Relaxed structures: amorphous Si62Al22Ca16 oxide

A learned potential made each cell by melting and quenching, and DFT then relaxed it at 0 K.

A cell of the glass, with its volume free (Al8Ca6O64Si23), relaxed in r2SCAN+rVV10:
101
Lattice="11.0117 0 0 0 11.0117 0 0 0 11.0117" pbc="T T T"
Si 9.158 0.614 0.146
O 1.593 1.621 0.406
O 7.559 7.988 0.426
Si 2.313 3.055 0.476
Si 9.047 8.652 0.498
Al 2.142 8.583 0.605
Si 6.869 2.253 0.672
O 1.482 4.349 0.704
Si 7.032 6.612 1.103
Al 5.112 10.653 1.336
O 6.311 0.897 1.351
O 0.949 7.813 1.555
O 9.47 0.713 1.718
O 3.41 2.879 1.687
O 5.538 6.875 1.845
O 3.459 8.767 1.798
O 7.216 3.19 1.913
O 9.485 8.89 2.036
Ca 5.311 4.392 2.102
O 3.816 0.336 2.325
Ca 1.535 5.776 2.322
O 7.965 6.12 2.343
O 5.84 9.424 2.362
Si 4.807 8.21 2.538
Si 3.711 1.823 2.923
Al 9.649 10.467 2.886
Al 0.106 8.185 3.028
O 3.673 5.24 3.321
O 10.37 6.606 3.376
O 0.156 9.924 3.523
Ca 7.059 1.706 3.636
O 4.97 2.474 3.614
Si 8.984 5.822 3.556
Ca 2.353 10.122 3.603
O 9.373 4.238 3.717
O 2.411 1.493 3.959
O 1.674 7.813 4.01
O 8.351 10.746 4.011
O 4.286 8.023 4.094
O -0.001 2.418 4.552
O 2.18 3.863 4.896
Si 3.501 4.828 4.853
O 8.166 6.093 4.948
Si 1.553 2.404 5.018
Si 9.856 3.462 5.044
Si 2.945 7.593 4.955
O 7.192 8.518 5.096
Si 7.537 10.094 5.245
O 6.282 0.054 5.507
O 8.571 2.617 5.645
O 3.034 6.155 5.641
O 4.792 4.222 5.681
Si 8.091 7.391 5.903
O 9.643 8.024 5.873
O 10.469 4.403 6.227
O 2.81 8.62 6.217
O 1.576 1.809 6.538
O 0.231 10.157 6.627
O 8.476 10.177 6.607
Si 9.889 9.326 6.83
O 4.639 1.785 6.936
Si 4.527 3.376 7.047
Al 5.91 0.636 7.133
Si 8.625 2.197 7.289
Al 0.487 0.672 7.373
O 7.526 7.134 7.388
O 9.968 1.394 7.512
O 3.074 3.789 7.548
O 7.264 1.54 7.724
Si 2.573 8.173 7.779
Si 10.336 4.438 7.88
O 8.855 3.653 8.071
O 3.542 6.893 8.146
O 1.097 7.81 8.233
Al 1.956 2.754 8.318
O 5.688 10.291 8.27
O 5.472 3.868 8.352
O 9.682 8.839 8.351
O 9.992 5.885 8.507
O 0.522 3.668 8.58
O 3.182 9.463 8.605
O 1.525 1.002 8.856
Ca 7.522 5.358 8.851
Ca 7.491 8.966 8.854
Al 10.603 7.475 9.005
Si 4.619 9.636 9.326
Si 4.013 6.882 9.697
O 5.213 8.074 9.654
Si 4.696 3.833 9.808
O 3.193 3.079 9.998
O 4.463 5.39 10.186
O 10.489 0.688 10.26
Si 1.074 0.489 10.399
O 2.832 7.348 10.634
O 10.017 7.747 10.63
O 8.099 1.771 10.706
O 4.602 10.428 10.697
O 5.664 3.035 10.828
O 8.607 10.099 10.809
O 1.525 10.058 10.885
O 6.95 5.513 10.988

A cell of the glass, with its volume free (Al8Ca6O64Si23), relaxed in r2SCAN+rVV10:
101
Lattice="11.243 0 0 0 11.243 0 0 0 11.243" pbc="T T T"
O 0.669 6.127 0.151
O 1.883 8.7 0.184
O 4.873 0.089 0.266
Al 8.587 4.593 0.613
Al 10.357 6.965 0.759
Si 0.581 0.628 0.882
O 9.669 3.263 0.944
Si 1.931 5.536 0.938
Si 3.182 8.03 0.904
O 10.545 10.782 0.854
O 7.379 0.765 0.972
O 2 0.05 1.226
Al 3.692 10.906 1.475
O 9.598 8.372 1.72
O 3.916 9.181 1.695
O 2.709 6.729 1.758
O 1.487 4.474 2.104
O 7.763 5.136 2.08
Si 9.933 9.888 2.099
O 0.148 1.591 2.168
Si 10.092 2.606 2.316
O 10.724 6.205 2.43
Si 7.779 0.713 2.524
O 8.586 10.553 2.727
O 3.854 0.666 2.919
O 8.848 1.838 3.003
Si 0.285 4.992 3.097
O 11.098 9.776 3.226
O 6.478 0.992 3.424
O 10.617 3.677 3.412
Si 7.362 5.705 3.516
O 7.051 7.324 3.632
Si 4.963 1.288 3.9
Ca 1.822 1.624 3.955
Ca 9.887 7.645 3.961
O 4.442 2.846 4.07
O 6.102 4.908 4.116
O 8.73 5.652 4.521
O 0.82 5.479 4.557
O 1.992 9.61 4.758
Si 0.378 10.035 4.763
O 5.904 9.47 4.89
Si 5.119 4.013 5.037
Si 6.921 8.201 5.036
O 0.23 0.342 5.138
O 4.777 0.598 5.342
O 8.399 8.807 5.32
O 1.142 2.984 5.57
O 10.895 8.877 5.612
O 6.105 3.044 5.926
Si 0.765 4.502 5.891
O 4.074 4.885 5.876
Si 5.33 10.49 6.033
Si 9.135 5.474 6.111
O 10.375 4.407 6.248
O 6.522 7.213 6.248
Si 2.589 9.126 6.184
Ca 10.477 1.994 6.445
O 2.837 7.577 6.526
O 3.996 9.792 6.643
O 7.877 4.755 6.753
O 9.606 6.845 6.803
Al 9.45 8.693 6.784
Al 3.136 5.875 6.986
O 1.514 5.199 7.124
Si 7.049 3.436 7.153
O 6.333 10.826 7.232
O 1.671 9.905 7.324
O 8.136 2.362 7.687
O 10.222 9.998 7.799
Al 6.877 7.389 7.948
O 8.106 8.74 8.097
O 0.33 0.936 8.226
Si 0.452 10.538 8.155
O 6.1 3.858 8.397
O 3.808 6.003 8.642
O 5.638 8.437 8.628
Al 6.707 9.799 8.567
Ca 3.494 8.423 8.772
O 10.857 3.351 8.951
O 7.299 6.124 9.009
O 1.36 7.563 9.053
Ca 11.128 5.628 9.211
Si 10.929 1.874 9.501
Al 8.007 2.225 9.477
Si 6.653 4.807 9.594
O 0.708 10.104 9.703
O 9.436 1.225 9.786
O 6.488 1.551 9.916
Ca 9.344 10.002 10.043
Si 4.029 5.809 10.236
Si 0.832 8.515 10.206
O 7.072 10.348 10.192
O 7.77 3.852 10.373
O 5.442 5.122 10.607
O 10.566 8.187 10.643
O 0.586 1.537 10.802
O 3.999 7.35 10.857
Si 6.351 0.376 10.983
O 2.915 4.926 11.036
O 9.341 5.906 11.097

A cell of the glass, with its volume free (Al8Ca6O64Si23), relaxed in r2SCAN+rVV10:
101
Lattice="10.9948 0 0 0 10.9948 0 0 0 10.9948" pbc="T T T"
O 5.095 8.476 0.001
O 5.699 5.843 0.135
O 2.026 10.113 0.16
O 9.803 3.692 0.767
O 1.228 7.031 0.754
O 3.334 1.229 0.925
O 8.07 1.464 1.447
O 7.343 4.398 1.397
Si 2.75 10.802 1.438
O 7.698 7.227 1.492
O 8.935 9.801 1.506
Si 5.097 8.782 1.571
Al 6.495 5.902 1.72
O 4.003 9.891 1.965
O 6.474 9.532 2.109
O 1.277 2.847 2.244
Al 8.236 3.144 2.167
Al 10.803 3.901 2.228
Si 1.588 6.39 2.199
Si 7.859 8.627 2.191
Si 8.933 0.392 2.315
O 2.925 5.281 2.252
O 5.099 7.383 2.349
O 10.478 0.644 2.362
Ca 5.872 0.906 2.433
O 0.368 5.461 2.635
O 4.421 2.92 2.701
O 1.957 0.083 2.801
Al 2.784 3.607 2.826
Al 0.806 1.377 3.118
O 2.442 7.452 3.07
O 5.558 5.211 3.221
O 9.612 3.187 3.283
Al 3.988 6.41 3.339
O 10.747 8.166 3.312
O 6.951 2.838 3.44
O 8.208 0.195 3.709
Si 5.565 3.634 3.658
O 8.142 8.385 3.771
Ca 1.525 9.217 4.151
Si 9.635 7.928 4.38
O 2.393 3.651 4.525
O 5.382 0.553 4.61
O 0.704 1.658 4.873
O 4.095 6.509 5.043
O 9.502 6.454 5.069
Ca 9.108 1.97 5.204
O 5.115 3.257 5.191
Ca 6.932 9.985 5.182
Si 4.819 1.659 5.6
Si 1.945 2.516 5.566
O 9.769 9.032 5.615
O 2.839 8.849 5.739
O 3.221 1.525 5.825
Si 3.78 7.649 6.122
O 7.796 0.564 6.444
O 5.283 8.275 6.534
Si 9.526 5.918 6.611
O 10.324 4.54 6.824
O 5.466 1.697 7.118
O 7.821 3.022 7.06
O 1.66 3.105 7.057
O 7.99 5.628 7.076
O 7.702 8.62 7.167
Si 9.331 8.721 7.158
Si 7.094 1.574 7.448
O 3.115 6.797 7.397
O 9.944 7.25 7.504
Al 0.087 3.285 7.825
Si 6.197 8.542 7.85
O 10.326 1.649 7.868
Ca 4.022 3.665 7.919
Si 7.56 4.372 7.976
O 9.831 9.951 8.04
O 6.041 4.377 8.431
O 5.856 9.969 8.471
Si 10.532 0.278 8.693
Si 2.613 7.354 8.826
O 1.107 10.924 8.751
O 6.033 7.314 8.893
O 2.859 8.947 8.915
O 7.243 1.356 9.032
O 1.076 7.055 9.199
O 3.516 0.441 9.405
O 8.449 4.219 9.402
O 0.106 3.821 9.46
Si 2.358 10.329 9.543
Al 6.632 10.86 9.741
O 3.608 6.605 9.87
O 4.314 2.868 10.022
Si 5.141 7.019 10.211
O 9.994 0.168 10.264
Si 9.857 4.397 10.286
O 7.815 9.683 10.263
Si 4.2 1.375 10.53
Ca 6.38 3.617 10.525
O 10.042 5.99 10.533
Si 0.159 7.144 10.539
O 10.319 8.542 10.617
Si 9.312 9.775 10.772
O 5.62 0.671 10.982

A cell of the glass, with its volume free (Al8Ca6O64Si23), relaxed in r2SCAN+rVV10:
101
Lattice="11.1282 0 0 0 11.1282 0 0 0 11.1282" pbc="T T T"
O 1.923 2.632 0.007
O 10.329 6.716 0.055
Al 9.796 8.532 0.15
O 10.458 10.129 0.059
O 8.941 4.196 0.229
O 2.864 5.03 0.36
O 6.248 3.4 0.651
O 3.8 10.143 0.699
Si 3.316 6.46 0.934
O 10.926 1.474 1.005
Al 10.016 5.149 1.107
O 4.963 6.36 1.071
O 6.935 10.721 1.118
Si 0.859 2.676 1.226
O 8.539 8.588 1.368
O 0.239 4.136 1.495
Si 6.461 3.144 2.188
Si 7.85 9.828 2.18
Ca 7.075 6.847 2.312
O 2.733 6.906 2.378
Ca 4.852 10.943 2.357
O 1.773 2.236 2.507
O 9.219 5.954 2.512
O 7.898 2.53 2.672
O 5.343 2.132 2.752
O 9.046 10.785 2.805
O 6.47 4.629 2.894
O 0.195 7.379 2.982
O 6.762 9.194 3.198
Si 1.756 7.643 3.408
Si 10.05 6.624 3.72
Si 2.075 2.953 3.897
O 1.989 4.542 3.928
O 2.058 9.12 3.974
Si 9.698 0.066 4.236
Si 8.031 2.4 4.276
Si 6.58 4.819 4.549
O 9.151 7.728 4.536
O 4.626 0.24 4.561
O 9.437 1.661 4.581
Al 5.127 2.049 4.558
O 3.407 2.51 4.614
O 0.163 11.08 4.572
O 6.599 6.399 4.687
O 10.554 5.5 4.769
O 6.863 1.614 5.02
O 0.948 2.399 4.988
O 8.024 3.939 4.975
O 1.826 6.976 4.954
O 5.469 3.803 5.104
Al 1.131 5.4 5.128
O 8.946 10.195 5.259
Ca 6.473 8.514 5.46
Si 0.951 0.905 5.652
Al 1.567 8.665 5.666
Si 9.477 8.746 5.809
O 2.385 0.252 6.048
Si 4.047 0.325 6.067
O 11.027 8.679 6.145
Ca 10.261 3.514 6.245
Ca 3.62 3.776 6.611
O 4.666 1.697 6.689
O 1.112 4.655 6.679
O 4.712 10.153 6.819
O 0.117 1.238 6.981
O 8.356 8.456 6.976
O 2.578 8.704 7.015
Ca 6.782 2.88 7.171
O 5.586 4.977 7.303
O 5.098 7.749 7.441
O 3.205 6.01 7.514
O 9.012 2.265 7.653
Si 3.98 8.974 7.686
Si 4.76 6.175 7.92
O 9.451 10.716 7.943
Si 10.021 1.066 8.083
Al 1.648 5.493 8.133
Al 8.579 9.372 8.515
O 0.444 6.536 8.782
O 9.086 5.562 8.939
O 2.205 4.143 9.046
O 3.786 9.406 9.208
O 6.862 3.595 9.368
O 10.782 1.177 9.523
O 4.892 6.146 9.543
Si 10.147 6.635 9.479
O 9.501 8.189 9.498
O 7.417 10.037 9.634
O 4.305 3.114 10.101
Al 7.982 4.795 10.102
O 6.112 1.178 10.275
Si 5.859 2.786 10.352
Si 2.84 3.752 10.45
Si 7.277 0.105 10.693
Si 5.71 6.785 10.763
O 5.542 8.388 10.8
Si 3.991 9.01 10.77
O 8.652 0.915 10.895
O 7.196 6.236 10.879
Si 10.254 0.598 10.955
O 3.015 7.685 11.042

A cell of the glass, with its volume free (Al8Ca6O62Si22), relaxed in r2SCAN+rVV10:
98
Lattice="10.8455 0 0 0 10.8455 0 0 0 10.8455" pbc="T T T"
O 0.067 3.796 0.143
O 8.097 7.215 0.215
Si 10.169 10.802 0.2
O 2.718 1.805 0.342
O 6.632 2.256 0.438
Ca 8.517 4.829 0.527
O 5.453 7.817 0.656
Si 7.013 8.339 0.66
O 9.936 9.288 0.753
O 3.686 9.775 0.758
O 1.71 5.444 1.22
Si 2.311 6.89 1.349
O 10.378 0.937 1.529
O 6.439 5.153 1.688
Al 0.669 4.124 1.783
Si 5.893 1.966 1.861
Si 2.936 2.134 1.88
O 1.275 8.011 1.861
O 5.558 0.368 1.96
O 4.466 2.778 1.967
Si 4.158 10.448 2.139
O 7.309 8.544 2.257
O 3.495 6.805 2.446
O 1.807 3.043 2.525
O 10.042 4.57 2.616
O 3.06 0.671 2.717
O 9.737 7.693 2.891
Si 10.262 0.457 3.049
Si 0.323 8.382 3.107
O 6.772 2.309 3.19
Si 6.369 5.62 3.206
O 4.192 9.281 3.282
O 0.404 9.999 3.296
O 8.74 0.02 3.408
Si 8.207 7.86 3.388
O 7.933 6.184 3.618
O 5.681 7.012 3.648
Si 4.23 7.662 3.584
Al 9.292 4.938 4.121
O 10.782 1.509 4.176
O 5.878 4.48 4.254
O 0.888 7.891 4.541
Si 6.786 3.147 4.598
O 8.133 8.742 4.731
O 8.296 3.673 4.868
Ca 2.377 9.836 4.94
Si 8.207 10.388 4.887
O 3.514 7.604 4.996
O 6.801 0.055 5.383
O 9.981 5.71 5.497
Si 10.673 1.088 5.762
O 9.287 0.247 5.913
Al 0.008 7.146 5.895
O 6.171 2.494 5.98
O 1.045 0.176 6.262
O 10.55 2.495 6.62
Al 4.031 7.548 6.649
O 9.962 8.476 6.607
Al 6.313 0.885 6.825
O 1.811 4.198 6.934
O 5.701 7.725 6.93
O 6.533 5.191 6.996
O 3.1 9.002 7.12
O 4.823 0.152 7.243
Ca 4.754 3.981 7.201
Ca 8.595 4.496 7.239
O 1.118 6.853 7.223
O 3.58 6.006 7.379
Si 0.694 3.234 7.68
Si 2.046 5.647 7.706
Si 6.461 6.596 7.817
Si 8.855 8.458 7.793
O 8.089 7.019 7.859
O 7.86 9.735 7.895
Ca 0.868 9.564 8.101
Si 3.912 10.043 8.119
O 10.571 4.341 8.466
O 6.839 1.295 8.64
O 1.419 2.307 8.703
O 2.763 10.842 8.844
O 9.856 8.581 9.079
O 4.581 9.053 9.239
O 5.205 3.343 9.305
O 1.871 5.323 9.314
O 5.838 6.367 9.265
Al 7.679 10.669 9.376
O 7.864 3.712 9.46
Si 6.64 2.691 9.65
Al 1.928 1.128 9.843
Si 0.373 4.951 9.907
O 9.022 0.576 10.122
O 0.676 10.809 10.17
O 10.404 6.248 10.414
Al 9.69 7.838 10.637
O 7.016 9.657 10.617
Si 4.228 8.527 10.71
Ca 4.885 5.206 10.753
O 3.04 7.382 10.795

A cell of the glass, with its volume free (Al8Ca6O64Si23), relaxed in r2SCAN+rVV10:
101
Lattice="11.1742 0 0 0 11.1742 0 0 0 11.1742" pbc="T T T"
Si 8.435 2.017 0.124
O 0.877 9.708 0.23
O 9.96 2.682 0.317
O 3.234 6.56 0.338
O 8.471 0.414 0.357
O 8.141 5.231 0.516
O 5.592 9.006 0.546
O 0.918 1.148 0.632
Si 1.779 10.98 0.64
O 4.845 1.356 0.794
O 9.637 9.162 0.978
O 7.235 2.564 1.089
Al 8.645 10.415 1.601
O 7.46 7.396 1.665
Si 5.863 2.038 1.883
Si 6.314 8.528 1.924
Si 7.916 5.879 2.041
O 2.544 10.863 2.035
Ca 4.367 6.075 2.171
O 7.154 9.847 2.369
O 5.08 3.3 2.529
O 9.283 5.76 2.942
O 6.739 5.267 2.952
O 5.241 7.981 2.967
O 6.256 1.028 3.065
O 8.958 0.027 3.192
O 1.749 8.876 3.405
Si 1.899 10.491 3.444
O 0.407 11.098 3.464
Al 5.751 4.154 3.889
Al 7.182 10.996 3.911
O 2.253 6.519 4.29
Si 10.199 11.094 4.265
O 4.568 5.392 4.359
O 10.942 7.226 4.352
O 2.833 0.015 4.533
Si 9.582 6.322 4.469
Si 1.26 7.79 4.501
O 8.347 7.308 4.84
O 7.048 9.646 5.049
O 10.141 1.288 5.128
Ca 5.913 7.541 5.136
O 9.932 9.799 5.162
O 6.176 3.337 5.318
Si 3.308 5.79 5.314
O 7.515 1.02 5.473
Al 8.516 8.893 5.635
O 9.784 5.234 5.655
Si 3.336 0.66 5.93
O 4.88 1.086 5.852
O 2.633 4.447 5.858
O 1.385 8.631 5.888
Si 6.23 1.963 6.122
Si 8.982 1.475 6.232
O 3.846 6.938 6.281
O 2.361 1.875 6.364
O 8.705 2.942 6.72
Si 1.905 3.377 6.825
O 0.302 3.535 6.786
O 3.231 10.537 6.917
Si 10.375 4.727 7.133
Si 2.021 9.49 7.146
O 8.694 8.448 7.32
O 9.289 0.438 7.459
O 5.988 7.599 7.451
O 6.552 2.059 7.698
O 0.727 10.275 7.701
O 11.152 5.969 7.841
Ca 10.834 8.089 7.889
Al 4.253 7.485 7.963
O 2.459 8.309 8.126
O 2.47 3.682 8.297
Al 7.888 3.29 8.354
O 9.381 4.383 8.414
Al 7.424 7.887 8.383
Al 10.674 0.044 8.487
Ca 7.531 0.199 8.933
O 3.9 6.088 8.938
O 6.852 4.356 9.326
O 11.17 1.429 9.362
O 4.486 8.584 9.434
O 7.072 9.242 9.477
O 7.954 6.706 9.593
O 10.046 10.014 9.607
O 8.191 2.154 9.719
O 3.423 1.817 9.754
Si 2.705 3.27 9.815
O 5.407 11.046 9.927
Ca 10.243 5.602 10.05
O 11.058 7.704 10.245
Si 5.625 9.395 10.159
Si 7.125 5.526 10.36
Ca 2.399 8.234 10.372
Si 4.13 5.721 10.453
Si 4.225 0.74 10.634
O 1.22 3.39 10.558
O 3.729 4.16 10.669
Si 0.163 2.152 10.769
O 3.039 10.788 10.803
Si 10.577 9.126 10.862
O 5.672 5.924 11.046
